Relaxed crystal structures

Sc23InAl40O96 (C222), relaxed in r2SCAN:
{"group": "C222", "cell": {"a": 16.514, "b": 16.516, "c": 11.677}, "sites": [["Sc", "2a", 0, 0, 0], ["Sc", "2b", 0, 0.5, 0], ["Sc", "2c", 0.5, 0, 0.5], ["Sc", "4k", 0.25, 0.25, 0.2499], ["Sc", "4k", 0.25, 0.25, 0.7504], ["Sc", "8l", 0.0629, 0.1883, 0.6252], ["Sc", "8l", 0.0625, 0.3127, 0.8753], ["Sc", "8l", 0.1874, 0.0625, 0.1248], ["Sc", "8l", 0.1875, 0.4375, 0.3749], ["In", "2d", 0, 0, 0.5], ["Al", "4i", 0, 0, 0.2493], ["Al", "4j", 0, 0.5, 0.2499], ["Al", "4k", 0.25, 0.25, 0.0002], ["Al", "4k", 0.25, 0.25, 0.4999], ["Al", "8l", 0.0625, 0.1877, 0.125], ["Al", "8l", 0.0624, 0.3129, 0.3749], ["Al", "8l", 0.125, 0.1252, 0.8753], ["Al", "8l", 0.1252, 0.1257, 0.3745], ["Al", "8l", 0.125, 0.3751, 0.125], ["Al", "8l", 0.125, 0.3752, 0.6252], ["Al", "8l", 0.1879, 0.0627, 0.6255], ["Al", "8l", 0.1876, 0.4375, 0.8751], ["O", "8l", 0.0218, 0.0784, 0.3453], ["O", "8l", 0.0223, 0.4231, 0.1521], ["O", "8l", 0.0361, 0.1872, 0.8207], ["O", "8l", 0.0361, 0.3136, 0.6797], ["O", "8l", 0.0631, 0.2145, 0.4294], ["O", "8l", 0.0633, 0.2861, 0.0702], ["O", "8l", 0.077, 0.0224, 0.8482], ["O", "8l", 0.0769, 0.4778, 0.6525], ["O", "8l", 0.084, 0.1115, 0.026], ["O", "8l", 0.084, 0.3888, 0.4743], ["O", "8l", 0.1114, 0.4161, 0.9743], ["O", "8l", 0.113, 0.0858, 0.5254], ["O", "8l", 0.1385, 0.3343, 0.2757], ["O", "8l", 0.1388, 0.1664, 0.224], ["O", "8l", 0.1661, 0.1388, 0.7248], ["O", "8l", 0.166, 0.3613, 0.7759], ["O", "8l", 0.1731, 0.2278, 0.9026], ["O", "8l", 0.1731, 0.2724, 0.5977], ["O", "8l", 0.1863, 0.0359, 0.3203], ["O", "8l", 0.1869, 0.4641, 0.1797], ["O", "8l", 0.214, 0.0633, 0.9299], ["O", "8l", 0.2138, 0.4369, 0.5707], ["O", "8l", 0.2281, 0.1732, 0.4019], ["O", "8l", 0.2277, 0.327, 0.0977]]}
